Relaxed structures: Pnma NiSi(111) on P-4m2 InGaP2(100) [zincblende (110)]

3 cells of NiSi(111) on 5 of InGaP2(100), with [1-21] along [02-1]; the film is strained by +4.4% and −4.3% in the plane and +0.3% along its normal. The learned potential PET-MAD placed the film on the substrate, for up to three pairs of terminations. DFT then relaxed up to 6 Å on each side of the interface, with the rest of the substrate held and the rest of the film rigid, and the same atoms of each slab alone.

The interface (30 Ga, 30 In, 60 Ni, 60 P and 60 Si atoms), relaxed in r2SCAN+rVV10:
240
Lattice="-7.9693 5.7092 0 -3.9847 -11.4185 0 0 0 48" pbc="T T F"
P -3.989 -9.969 6.505
P -7.974 -4.26 6.505
P -3.989 -4.26 6.505
P -7.974 1.449 6.505
P -3.989 1.449 6.505
Ga -5.981 -8.921 7.199
Ga -9.965 -3.212 7.199
Ga -5.981 -3.212 7.199
Ga -1.996 -3.212 7.199
Ga -5.981 2.497 7.199
In -3.983 -11.402 8.642
In -7.968 -5.693 8.642
In -3.983 -5.693 8.642
In -7.968 0.016 8.642
In -3.983 0.016 8.642
P -5.977 -7.24 8.816
P -9.962 -1.53 8.816
P -5.977 -1.53 8.816
P -1.992 -1.53 8.816
P -5.977 4.179 8.816
P -3.983 -9.896 10.726
P -7.968 -4.187 10.726
P -3.983 -4.187 10.726
P -7.968 1.523 10.726
P -3.983 1.523 10.726
Ga -5.975 -8.581 10.79
Ga -9.959 -2.872 10.79
Ga -5.975 -2.872 10.79
Ga -1.99 -2.872 10.79
Ga -5.975 2.837 10.79
P -5.977 -7.257 12.748
In -7.969 -5.709 12.748
In -3.985 -5.709 12.748
P -9.962 -1.548 12.748
P -5.977 -1.548 12.748
P -1.992 -1.548 12.748
In -7.969 0 12.748
In -3.985 0 12.748
In 0 0 12.748
P -5.977 4.161 12.748
P -3.985 -9.87 14.741
Ga -5.977 -8.564 14.741
P -7.969 -4.161 14.741
P -3.985 -4.161 14.741
Ga -9.962 -2.855 14.741
Ga -5.977 -2.855 14.741
Ga -1.992 -2.855 14.741
P -7.969 1.548 14.741
P -3.985 1.548 14.741
Ga -5.977 2.855 14.741
P -5.977 -7.257 16.733
In -7.969 -5.709 16.733
In -3.985 -5.709 16.733
P -9.962 -1.548 16.733
P -5.977 -1.548 16.733
P -1.992 -1.548 16.733
In -7.969 0 16.733
In -3.985 0 16.733
In 0 0 16.733
P -5.977 4.161 16.733
P -3.985 -9.87 18.725
Ga -5.977 -8.564 18.725
P -7.969 -4.161 18.725
P -3.985 -4.161 18.725
Ga -9.962 -2.855 18.725
Ga -5.977 -2.855 18.725
Ga -1.992 -2.855 18.725
P -7.969 1.548 18.725
P -3.985 1.548 18.725
Ga -5.977 2.855 18.725
P -5.977 -7.257 20.718
In -7.969 -5.709 20.718
In -3.985 -5.709 20.718
P -9.962 -1.548 20.718
P -5.977 -1.548 20.718
P -1.992 -1.548 20.718
In -7.969 0 20.718
In -3.985 0 20.718
In 0 0 20.718
P -5.977 4.161 20.718
P -3.985 -9.87 22.71
Ga -5.977 -8.564 22.71
P -7.969 -4.161 22.71
P -3.985 -4.161 22.71
Ga -9.962 -2.855 22.71
Ga -5.977 -2.855 22.71
Ga -1.992 -2.855 22.71
P -7.969 1.548 22.71
P -3.985 1.548 22.71
Ga -5.977 2.855 22.71
P -6.002 -7.183 24.593
In -3.962 -5.738 24.661
P -9.953 -1.557 24.673
P -1.974 -1.579 24.739
P -5.976 -1.542 24.66
In -7.969 -0.004 24.723
In -3.967 -0.013 24.731
In -0.01 0.005 24.735
P -5.983 4.171 24.691
In -8.005 -5.649 24.767
Ga -5.996 -8.435 26.554
P -3.979 -4.177 26.612
Ga -5.941 -2.866 26.612
Ga -6.024 2.84 26.649
P -4.029 -9.769 26.694
Ga -1.968 -2.939 26.715
Ga -9.961 -2.782 26.697
P -3.953 1.644 26.659
P -7.995 -4.1 26.789
P -7.936 1.459 26.791
P -6.163 -7.054 28.411
P -5.535 -1.549 28.481
P -9.937 -1.421 28.617
P -6.224 4.077 28.623
In -4.018 -5.612 28.667
In -8.279 -5.593 28.849
P -2.034 -1.759 28.795
In -3.769 0.352 28.794
In -4.108 -10.993 28.866
In -7.765 -0.031 28.875
Ni -8.053 3.872 30.055
Ni -3.921 -2.034 30.191
Ni -5.294 -7.589 30.3
Ni -6.584 -1.921 30.331
Ni -10.592 -2.162 30.573
Ni -5.402 3.537 30.585
Si -10.614 -4.317 30.999
Si -3.962 -4.241 30.957
Si -5.333 1.386 30.984
Si -5.983 -9.385 31.32
Si -7.296 -7.263 31.309
Si -7.308 -3.727 31.301
Si -8.583 -1.62 31.347
Si -1.995 -1.576 31.311
Si -8.532 2.07 31.34
Ni -8.666 -5.472 31.424
Ni -3.345 0.276 31.389
Ni -1.948 -5.454 31.475
Ni -7.259 0.241 31.574
Ni -0.653 0.243 31.593
Ni -5.937 -5.475 31.732
Si -5.256 -0.967 31.818
Si -3.965 -6.604 31.853
Si -6.73 4.72 31.855
Ni -4.031 -8.846 32.483
Ni -5.312 -3.166 32.527
Ni -6.611 2.499 32.648
Ni -9.264 -3.344 32.729
Ni -2.557 -3.321 32.685
Ni -3.957 2.414 32.653
Si -9.172 -5.501 33.611
Si -2.512 -5.493 33.613
Si -3.829 0.245 33.579
Ni -7.25 -6.698 33.715
Ni -8.579 -1.014 33.702
Ni -1.92 -0.996 33.702
Si -4.466 -10.63 33.854
Si -5.964 -8.583 33.877
Si -5.808 -4.926 33.917
Si -7.28 -2.894 33.873
Si -7.143 0.716 33.893
Si -8.581 2.822 33.904
Ni -4.516 -6.823 34.093
Ni -5.813 -1.147 34.083
Ni -7.17 4.592 34.102
Si -10.56 -2.291 34.224
Si -3.867 -2.283 34.217
Si -5.193 3.451 34.253
Ni -10.471 -4.44 35.045
Ni -5.18 1.267 35.013
Ni -3.819 -4.439 35.051
Ni -7.718 -4.661 35.305
Ni -9.048 1.043 35.292
Ni -2.397 1.051 35.283
Si -7.637 -6.85 36.004
Si -8.965 -1.141 36.004
Si -2.324 -1.141 36.004
Ni -5.713 -8.025 36.218
Ni -7.041 -2.316 36.218
Ni -8.369 3.393 36.218
Si -10.912 -6.245 36.346
Si -4.27 -6.245 36.346
Si -5.599 -0.536 36.346
Si -4.422 -9.9 36.414
Si -5.75 -4.191 36.414
Si -7.079 1.518 36.414
Ni -2.979 -8.119 36.542
Ni -4.307 -2.41 36.542
Ni -5.635 3.3 36.542
Si -9.025 -3.586 36.755
Si -2.384 -3.586 36.755
Si -3.712 2.123 36.755
Ni -8.934 -5.785 37.503
Ni -2.292 -5.785 37.503
Ni -3.621 -0.076 37.503
Ni -6.201 -5.994 37.707
Ni -7.529 -0.284 37.707
Ni -0.888 -0.284 37.707
Si -6.141 -8.166 38.506
Si -7.469 -2.457 38.506
Si -8.797 3.252 38.506
Ni -4.205 -9.342 38.675
Ni -5.534 -3.633 38.675
Ni -6.862 2.077 38.675
Si -10.859 -5.499 38.84
Si -4.218 -5.499 38.84
Si -5.546 0.211 38.84
Si -2.809 -7.574 38.869
Si -4.137 -1.865 38.869
Si -5.466 3.844 38.869
Ni -9.435 -3.727 39.035
Ni -2.794 -3.727 39.035
Ni -4.122 1.982 39.035
Si -7.48 -4.881 39.174
Si -8.808 0.828 39.174
Si -2.167 0.828 39.174
Ni -7.466 -7.064 39.916
Ni -8.794 -1.354 39.916
Ni -2.153 -1.354 39.916
Ni -4.747 -7.275 40.206
Ni -6.075 -1.566 40.206
Ni -7.404 4.143 40.206
Si -4.752 -9.365 41.036
Si -6.08 -3.655 41.036
Si -7.408 2.054 41.036
Ni -10.796 -4.98 41.092
Ni -4.155 -4.98 41.092
Ni -5.483 0.73 41.092
Ni -8.125 -4.92 41.316
Ni -9.453 0.789 41.316
Ni -2.812 0.789 41.316
Si -9.386 -6.813 41.367
Si -2.745 -6.813 41.367
Si -9.531 -3.148 41.383
Si -2.89 -3.148 41.383
Si -4.073 -1.104 41.367
Si -4.218 2.562 41.383
Si -6.143 -6.025 41.531
Si -7.471 -0.316 41.531
Si -0.83 -0.316 41.531

The strained slab of Pnma NiSi(111) alone (60 Ni and 60 Si atoms), relaxed in r2SCAN+rVV10:
120
Lattice="-7.9693 5.7092 0 -3.9847 -11.4185 0 0 0 25.6" pbc="T T F"
Ni -5.211 -7.705 7.253
Ni -6.539 -1.996 7.253
Ni -7.867 3.714 7.253
Ni -10.586 -2.243 7.558
Ni -3.945 -2.244 7.558
Ni -5.273 3.466 7.558
Si -10.64 -4.406 7.861
Si -3.999 -4.406 7.86
Si -5.327 1.303 7.862
Si -7.225 -7.316 8.07
Si -8.553 -1.607 8.07
Si -1.911 -1.607 8.07
Si -5.943 -9.473 8.258
Ni -8.621 -5.55 8.332
Ni -1.98 -5.55 8.332
Si -7.271 -3.763 8.258
Ni -3.308 0.159 8.332
Si -8.599 1.946 8.258
Ni -5.923 -5.546 8.573
Ni -7.251 0.162 8.574
Ni -0.61 0.163 8.573
Si -3.957 -6.683 8.716
Si -5.285 -0.975 8.716
Si -6.613 4.735 8.716
Ni -3.976 -8.938 9.464
Ni -5.304 -3.229 9.464
Ni -6.632 2.48 9.464
Ni -9.213 -3.376 9.571
Ni -2.572 -3.377 9.57
Ni -3.9 2.333 9.571
Si -9.145 -5.519 10.486
Si -2.503 -5.519 10.486
Si -3.832 0.19 10.486
Ni -7.239 -6.761 10.578
Ni -8.568 -1.051 10.578
Ni -1.927 -1.052 10.578
Si -4.482 -10.698 10.79
Si -5.932 -8.632 10.754
Si -5.81 -4.989 10.79
Si -7.26 -2.922 10.754
Si -7.138 0.72 10.791
Si -8.588 2.787 10.754
Ni -4.494 -6.861 10.959
Ni -5.822 -1.152 10.959
Ni -7.151 4.557 10.959
Si -10.507 -2.314 11.103
Si -3.865 -2.315 11.103
Si -5.194 3.395 11.104
Ni -10.469 -4.481 11.929
Ni -3.828 -4.481 11.929
Ni -5.155 1.229 11.929
Ni -7.717 -4.697 12.175
Ni -9.046 1.012 12.175
Ni -2.404 1.012 12.175
Si -7.64 -6.887 12.882
Si -8.968 -1.177 12.882
Si -2.327 -1.177 12.882
Ni -5.716 -8.062 13.095
Ni -7.044 -2.353 13.095
Ni -8.372 3.357 13.095
Si -10.914 -6.282 13.223
Si -4.273 -6.282 13.223
Si -5.601 -0.573 13.223
Si -4.425 -9.937 13.291
Si -5.753 -4.228 13.291
Si -7.082 1.482 13.291
Ni -2.982 -8.156 13.42
Ni -4.31 -2.446 13.42
Ni -5.638 3.263 13.42
Si -9.028 -3.623 13.633
Si -2.387 -3.623 13.633
Si -3.715 2.087 13.633
Ni -8.936 -5.822 14.381
Ni -2.295 -5.822 14.381
Ni -3.624 -0.113 14.381
Ni -6.204 -6.03 14.585
Ni -7.532 -0.321 14.585
Ni -0.891 -0.321 14.585
Si -6.144 -8.203 15.383
Si -7.472 -2.494 15.383
Si -8.8 3.216 15.383
Ni -4.208 -9.379 15.552
Ni -5.537 -3.669 15.552
Ni -6.865 2.04 15.552
Si -2.812 -7.611 15.747
Si -10.862 -5.535 15.718
Si -4.22 -5.535 15.718
Si -4.14 -1.902 15.747
Si -5.549 0.174 15.718
Si -5.469 3.807 15.747
Ni -9.438 -3.764 15.912
Ni -2.797 -3.764 15.912
Ni -4.125 1.945 15.912
Si -7.483 -4.918 16.052
Si -8.811 0.791 16.052
Si -2.17 0.791 16.052
Ni -7.469 -7.101 16.794
Ni -8.797 -1.391 16.794
Ni -2.156 -1.391 16.794
Ni -4.75 -7.312 17.084
Ni -6.078 -1.603 17.084
Ni -7.406 4.106 17.084
Si -4.755 -9.402 17.914
Si -6.083 -3.692 17.914
Si -7.411 2.017 17.914
Ni -10.799 -5.016 17.97
Ni -4.157 -5.016 17.97
Ni -5.486 0.693 17.97
Si -9.389 -6.849 18.245
Si -2.748 -6.849 18.245
Ni -8.128 -4.957 18.194
Si -4.076 -1.14 18.245
Ni -9.456 0.752 18.194
Ni -2.815 0.752 18.194
Si -9.534 -3.185 18.261
Si -2.892 -3.185 18.261
Si -4.221 2.525 18.261
Si -6.146 -6.062 18.409
Si -7.474 -0.353 18.409
Si -0.833 -0.353 18.409

The interface (30 Ga, 30 In, 60 Ni, 60 P and 60 Si atoms), relaxed in r2SCAN+rVV10:
240
Lattice="-7.9693 5.7092 0 -3.9847 -11.4185 0 0 0 48" pbc="T T F"
P -5.983 -7.467 6.729
P -9.967 -1.758 6.729
P -5.983 -1.758 6.729
P -1.998 -1.758 6.729
P -5.983 3.951 6.729
In -7.976 -6.113 7.295
In -3.991 -6.113 7.295
In -7.976 -0.404 7.295
In -3.991 -0.404 7.295
In -7.976 5.305 7.295
Ga -5.975 -8.574 8.839
Ga -9.96 -2.865 8.839
Ga -5.975 -2.865 8.839
Ga -1.99 -2.865 8.839
Ga -5.975 2.845 8.839
P -3.984 -9.884 8.868
P -7.968 -4.175 8.868
P -3.984 -4.175 8.868
P -7.968 1.534 8.868
P -3.984 1.534 8.868
P -5.978 -7.285 10.868
In -7.968 -5.722 10.901
In -3.984 -5.722 10.901
P -9.962 -1.576 10.868
P -5.978 -1.575 10.868
P -1.993 -1.575 10.868
In -7.968 -0.013 10.901
In -3.984 -0.013 10.901
P -5.978 4.134 10.868
In -7.968 5.697 10.901
P -3.985 -9.87 12.869
Ga -5.977 -8.564 12.869
P -7.969 -4.161 12.869
P -3.985 -4.161 12.869
Ga -9.962 -2.855 12.869
Ga -5.977 -2.855 12.869
Ga -1.992 -2.855 12.869
P -7.969 1.548 12.869
P -3.985 1.548 12.869
Ga -5.977 2.855 12.869
P -5.977 -7.257 14.862
In -7.969 -5.709 14.862
In -3.985 -5.709 14.862
P -9.962 -1.548 14.862
P -5.977 -1.548 14.862
P -1.992 -1.548 14.862
In -7.969 0 14.862
In -3.985 0 14.862
In 0 0 14.862
P -5.977 4.161 14.862
P -3.985 -9.87 16.854
Ga -5.977 -8.564 16.854
P -7.969 -4.161 16.854
P -3.985 -4.161 16.854
Ga -9.962 -2.855 16.854
Ga -5.977 -2.855 16.854
Ga -1.992 -2.855 16.854
P -7.969 1.548 16.854
P -3.985 1.548 16.854
Ga -5.977 2.855 16.854
P -5.977 -7.257 18.846
In -7.969 -5.709 18.846
In -3.985 -5.709 18.846
P -9.962 -1.548 18.846
P -5.977 -1.548 18.846
P -1.992 -1.548 18.846
In -7.969 0 18.846
In -3.985 0 18.846
In 0 0 18.846
P -5.977 4.161 18.846
P -3.985 -9.87 20.839
Ga -5.977 -8.564 20.839
P -7.969 -4.161 20.839
P -3.985 -4.161 20.839
Ga -9.962 -2.855 20.839
Ga -5.977 -2.855 20.839
Ga -1.992 -2.855 20.839
P -7.969 1.548 20.839
P -3.985 1.548 20.839
Ga -5.977 2.855 20.839
P -5.977 -7.257 22.831
In -7.969 -5.709 22.831
In -3.985 -5.709 22.831
P -9.962 -1.548 22.831
P -5.977 -1.548 22.831
P -1.992 -1.548 22.831
In -7.969 0 22.831
In -3.985 0 22.831
In 0 0 22.831
P -5.977 4.161 22.831
Ga -2.031 -2.92 24.727
P -3.966 -9.905 24.845
Ga -5.922 -8.55 24.818
P -4.018 -4.165 24.849
Ga -6.004 -2.857 24.807
Ga -9.992 -2.842 24.829
P -7.973 1.597 24.755
P -3.946 1.586 24.813
Ga -5.956 2.855 24.835
P -8.006 -4.179 24.877
P -5.883 -7.136 26.744
P -1.96 -1.615 26.674
P -6.006 -1.441 26.688
In -8.044 0.025 26.673
In -3.91 -0.034 26.733
In -8.011 -5.827 26.846
P -10.047 -1.468 26.782
In -7.904 5.603 26.812
P -5.962 3.978 26.938
In -3.952 -5.496 27.015
P -3.934 -9.89 28.734
P -8.138 -4.08 28.697
Ga -5.721 -8.335 28.754
Ga -10.032 -2.677 28.819
Ga -6.342 -2.459 28.807
P -3.578 1.47 28.805
P -4.522 -3.946 29.043
Ga -1.94 -1.821 28.985
P -7.797 1.027 28.951
Ga -5.769 2.618 28.977
Ni -5.451 -6.064 29.972
Ni -0.233 -0.302 30.052
Ni -8.145 -5.804 30.2
Ni -6.788 -0.493 30.195
Ni -9.364 -0.287 30.237
Ni -2.871 -0.119 30.33
Si -9.224 1.92 30.661
Ni -3.327 -2.697 30.826
Si -3.472 -6.488 30.924
Si -10.154 -6.386 30.974
Si -8.136 -3.723 30.974
Si -2.928 2.001 31.026
Si -3.54 -9.976 31.207
Si -4.78 -0.811 31.164
Si -4.807 -4.362 31.277
Ni -10.112 -2.528 31.295
Ni -4.911 3.188 31.253
Ni -4.952 -8.174 31.443
Si -6.15 1.307 31.356
Si -6.877 -6.998 31.506
Ni -7.474 3.229 31.47
Ni -6.214 -2.513 31.552
Si -1.482 -1.36 31.596
Si -8.165 -1.35 31.727
Ni -6.745 -4.845 32.374
Ni -2.807 -4.743 32.368
Ni -8.129 0.872 32.435
Ni -1.497 0.852 32.376
Ni -9.541 -4.712 32.51
Ni -4.217 1 32.631
Si -2.995 -2.599 33.239
Si -8.25 -8.222 33.42
Ni -3.508 -7.052 33.462
Si -9.575 -2.545 33.461
Ni -6.158 4.399 33.476
Ni -4.88 -1.326 33.553
Si -4.955 -8.804 33.706
Si -11.491 -5.187 33.703
Si -4.755 -5.175 33.711
Si -7.6 2.662 33.716
Ni -6.249 -6.932 33.792
Si -6.284 -3.105 33.76
Si -6.183 0.56 33.783
Ni -7.597 -1.213 33.937
Ni -0.988 -1.231 33.854
Si -8.199 -5.75 34.032
Si -9.572 -0.044 34.047
Si -2.919 -0.105 34.068
Ni -1.638 -3.571 34.793
Ni -2.953 2.113 34.838
Ni -8.272 -3.602 34.883
Ni -11.036 -3.379 35.096
Ni -4.373 -3.37 35.084
Ni -5.716 2.362 35.131
Si -9.786 -6.887 35.815
Si -3.144 -6.887 35.815
Si -4.473 -1.178 35.815
Ni -11.71 -5.712 36.028
Ni -5.069 -5.712 36.028
Ni -6.397 -0.003 36.028
Si -5.031 -9.546 36.224
Si -6.511 -7.492 36.156
Si -6.359 -3.837 36.224
Si -7.839 -1.783 36.156
Si -1.198 -1.783 36.156
Si -7.688 1.872 36.224
Ni -7.803 -5.618 36.352
Ni -9.131 0.091 36.352
Ni -2.49 0.091 36.352
Si -9.726 -4.442 36.565
Si -3.084 -4.442 36.565
Si -4.413 1.267 36.565
Ni -8.489 -7.952 37.313
Ni -9.817 -2.243 37.313
Ni -3.176 -2.243 37.313
Ni -4.58 -7.743 37.517
Ni -5.909 -2.034 37.517
Ni -7.237 3.675 37.517
Si -11.282 -5.571 38.316
Si -4.641 -5.571 38.316
Si -5.969 0.138 38.316
Ni -5.248 -10.104 38.485
Ni -6.576 -4.395 38.485
Ni -7.904 1.314 38.485
Si -6.564 -8.238 38.651
Si -7.972 -6.162 38.679
Si -7.892 -2.529 38.651
Si -1.251 -2.529 38.651
Si -9.301 -0.453 38.679
Si -2.659 -0.453 38.679
Ni -9.316 -4.301 38.845
Ni -2.675 -4.301 38.845
Ni -4.003 1.409 38.845
Si -3.302 -8.856 38.984
Si -4.63 -3.147 38.984
Si -5.958 2.563 38.984
Ni -9.957 -6.673 39.726
Ni -3.316 -6.673 39.726
Ni -4.644 -0.964 39.726
Ni -6.034 -6.462 40.016
Ni -7.363 -0.752 40.016
Ni -0.722 -0.752 40.016
Si -4.702 -10.082 40.846
Si -6.03 -4.372 40.846
Si -7.358 1.337 40.846
Ni -6.627 -8.757 40.903
Ni -7.955 -3.048 40.903
Ni -1.314 -3.048 40.903
Ni -10.626 -3.108 41.126
Ni -3.985 -3.108 41.126
Ni -5.313 2.602 41.126
Si -8.036 -6.924 41.178
Si -9.22 -4.88 41.193
Si -2.579 -4.88 41.193
Si -9.365 -1.215 41.178
Si -2.724 -1.215 41.178
Si -3.907 0.829 41.193
Si -4.639 -7.712 41.341
Si -5.967 -2.003 41.341
Si -7.295 3.707 41.341

The interface (30 Ga, 30 In, 60 Ni, 60 P and 60 Si atoms), relaxed in r2SCAN+rVV10:
240
Lattice="-7.9693 5.7092 0 -3.9847 -11.4185 0 0 0 50.4" pbc="T T F"
P -3.989 -9.969 7.615
P -7.974 -4.26 7.615
P -3.989 -4.26 7.615
P -7.974 1.449 7.615
P -3.989 1.449 7.615
Ga -5.981 -8.921 8.309
Ga -9.965 -3.212 8.309
Ga -5.981 -3.212 8.309
Ga -1.996 -3.212 8.309
Ga -5.981 2.497 8.309
In -3.983 -11.402 9.752
In -7.968 -5.693 9.752
In -3.983 -5.693 9.752
In -7.968 0.016 9.752
In -3.983 0.016 9.752
P -5.977 -7.24 9.926
P -9.962 -1.53 9.926
P -5.977 -1.53 9.926
P -1.992 -1.53 9.926
P -5.977 4.179 9.926
P -3.983 -9.896 11.835
P -7.968 -4.187 11.835
P -3.983 -4.187 11.835
P -7.968 1.523 11.835
P -3.983 1.523 11.835
Ga -5.975 -8.581 11.9
Ga -9.959 -2.872 11.9
Ga -5.975 -2.872 11.9
Ga -1.99 -2.872 11.9
Ga -5.975 2.837 11.9
P -5.977 -7.257 13.858
In -7.969 -5.709 13.858
In -3.985 -5.709 13.858
P -9.962 -1.548 13.858
P -5.977 -1.548 13.858
P -1.992 -1.548 13.858
In -7.969 0 13.858
In -3.985 0 13.858
In 0 0 13.858
P -5.977 4.161 13.858
P -3.985 -9.87 15.851
Ga -5.977 -8.564 15.851
P -7.969 -4.161 15.851
P -3.985 -4.161 15.851
Ga -9.962 -2.855 15.851
Ga -5.977 -2.855 15.851
Ga -1.992 -2.855 15.851
P -7.969 1.548 15.851
P -3.985 1.548 15.851
Ga -5.977 2.855 15.851
P -5.977 -7.257 17.843
In -7.969 -5.709 17.843
In -3.985 -5.709 17.843
P -9.962 -1.548 17.843
P -5.977 -1.548 17.843
P -1.992 -1.548 17.843
In -7.969 0 17.843
In -3.985 0 17.843
In 0 0 17.843
P -5.977 4.161 17.843
P -3.985 -9.87 19.835
Ga -5.977 -8.564 19.835
P -7.969 -4.161 19.835
P -3.985 -4.161 19.835
Ga -9.962 -2.855 19.835
Ga -5.977 -2.855 19.835
Ga -1.992 -2.855 19.835
P -7.969 1.548 19.835
P -3.985 1.548 19.835
Ga -5.977 2.855 19.835
P -5.977 -7.257 21.828
In -7.969 -5.709 21.828
In -3.985 -5.709 21.828
P -9.962 -1.548 21.828
P -5.977 -1.548 21.828
P -1.992 -1.548 21.828
In -7.969 0 21.828
In -3.985 0 21.828
In 0 0 21.828
P -5.977 4.161 21.828
P -3.985 -9.87 23.82
Ga -5.977 -8.564 23.82
P -7.969 -4.161 23.82
P -3.985 -4.161 23.82
Ga -9.962 -2.855 23.82
Ga -5.977 -2.855 23.82
Ga -1.992 -2.855 23.82
P -7.969 1.548 23.82
P -3.985 1.548 23.82
Ga -5.977 2.855 23.82
P -9.987 -1.468 25.716
In -3.988 -11.411 25.845
P -5.971 -7.282 25.837
In -7.973 -5.748 25.8
In -4.02 -5.668 25.848
P -1.972 -1.571 25.792
P -5.976 -1.518 25.766
In -7.964 0.02 25.821
In -3.956 -0.028 25.789
P -5.987 4.148 25.838
P -8.034 -4.004 27.637
Ga -5.965 -2.784 27.748
Ga -10.034 -2.737 27.671
P -3.958 -9.839 27.84
Ga -6.011 -8.618 27.826
P -4.002 -4.101 27.843
Ga -1.959 -2.85 27.799
P -4.002 1.502 27.785
P -7.936 1.552 27.823
Ga -5.946 2.844 27.838
P -10.112 -1.45 29.59
P -1.78 -1.346 29.584
P -6.288 -7.129 29.669
In -7.95 -5.14 29.804
P -5.97 -1.654 29.819
In -8.037 0.031 29.822
In -3.955 0.009 29.816
In -11.613 -5.553 29.925
In -4.135 -5.599 29.886
P -5.938 3.822 30.001
Ni -8.017 -7.323 31.256
Ni -9.229 -1.665 31.585
Ni -2.59 -1.651 31.564
Si -7.094 2.715 31.827
Si -9.355 -3.822 31.896
Si -2.613 -3.796 31.941
Si -5.95 -2.982 31.913
Si -3.982 1.889 31.888
Si -5.859 -6.803 32.033
Ni -7.282 -4.91 32.26
Ni -8.563 0.889 32.27
Si -4.644 -8.789 32.364
Ni -4.615 -4.912 32.387
Si -0.549 -1.141 32.387
Si -7.212 -0.942 32.419
Ni -1.98 0.74 32.362
Ni -11.28 -4.928 32.473
Ni -5.943 0.863 32.649
Si -2.71 -6.176 32.718
Si -9.305 -6.142 32.73
Si -4.07 -0.438 32.765
Ni -4.065 -2.632 33.377
Ni -5.295 3.112 33.45
Ni -7.946 -2.773 33.52
Ni -10.648 -2.654 33.527
Ni -6.627 -8.513 33.595
Ni -1.33 -2.824 33.744
Si -7.818 -4.907 34.45
Si -9.187 0.734 34.468
Si -2.55 0.756 34.496
Ni -5.915 -6.153 34.585
Ni -0.615 -0.459 34.638
Si -4.481 -4.396 34.744
Si -5.98 -2.358 34.745
Ni -7.235 -0.418 34.68
Si -7.268 3.373 34.748
Si -4.655 -8.055 34.816
Si -11.141 -4.424 34.826
Si -5.802 1.35 34.848
Ni -9.812 -6.298 35.001
Ni -3.19 -6.296 34.986
Ni -4.55 -0.59 35.019
Si -7.85 -7.421 35.132
Si -2.627 -1.75 35.148
Si -9.185 -1.74 35.13
Ni -9.165 -3.912 35.938
Ni -2.521 -3.916 35.96
Ni -3.836 1.817 35.965
Ni -5.087 -9.842 36.208
Ni -6.403 -4.116 36.184
Ni -7.747 1.616 36.176
Si -6.33 -6.308 36.911
Si -7.659 -0.599 36.911
Si -1.018 -0.599 36.911
Ni -4.407 -7.484 37.125
Ni -5.735 -1.774 37.125
Ni -7.063 3.935 37.125
Si -9.605 -5.704 37.253
Si -2.964 -5.704 37.253
Si -11.085 -3.649 37.321
Si -4.444 -3.649 37.321
Si -4.292 0.005 37.253
Si -5.772 2.06 37.321
Ni -8.313 -7.577 37.45
Ni -9.642 -1.868 37.45
Ni -3 -1.868 37.45
Si -6.391 -8.754 37.662
Si -7.719 -3.044 37.662
Si -1.078 -3.044 37.662
Ni -7.628 -5.239 38.393
Ni -8.956 0.471 38.393
Ni -2.315 0.471 38.393
Ni -11.527 -5.453 38.624
Ni -4.886 -5.453 38.624
Ni -6.214 0.256 38.624
Si -4.849 -7.627 39.408
Si -6.178 -1.918 39.408
Si -7.506 3.791 39.408
Ni -10.87 -3.092 39.605
Ni -4.229 -3.092 39.605
Ni -5.557 2.618 39.605
Si -9.539 -4.947 39.721
Si -2.897 -4.947 39.721
Si -4.226 0.762 39.721
Si -8.133 -7.029 39.768
Si -9.462 -1.32 39.768
Si -2.821 -1.32 39.768
Ni -6.802 -8.886 39.945
Ni -8.13 -3.177 39.945
Ni -1.489 -3.177 39.945
Si -4.851 -10.06 40.077
Si -6.179 -4.351 40.077
Si -7.507 1.359 40.077
Ni -6.168 -6.505 40.839
Ni -7.496 -0.795 40.839
Ni -0.855 -0.795 40.839
Ni -10.091 -6.696 41.05
Ni -3.45 -6.696 41.05
Ni -4.778 -0.987 41.05
Si -3.373 -8.838 41.938
Si -4.701 -3.129 41.938
Si -6.029 2.58 41.938
Ni -9.487 -4.417 41.968
Ni -2.846 -4.417 41.968
Ni -4.174 1.292 41.968
Ni -5.498 -10.04 42.199
Si -8.101 -6.218 42.224
Ni -6.826 -4.33 42.199
Si -9.429 -0.509 42.224
Si -2.788 -0.509 42.224
Ni -8.154 1.379 42.199
Si -7 -8.283 42.39
Si -8.328 -2.574 42.39
Si -1.687 -2.574 42.39
Si -11.472 -5.471 42.537
Si -4.831 -5.471 42.537
Si -6.159 0.238 42.537
Ni -4.952 -7.641 42.839
Ni -6.28 -1.932 42.839
Ni -7.609 3.777 42.839
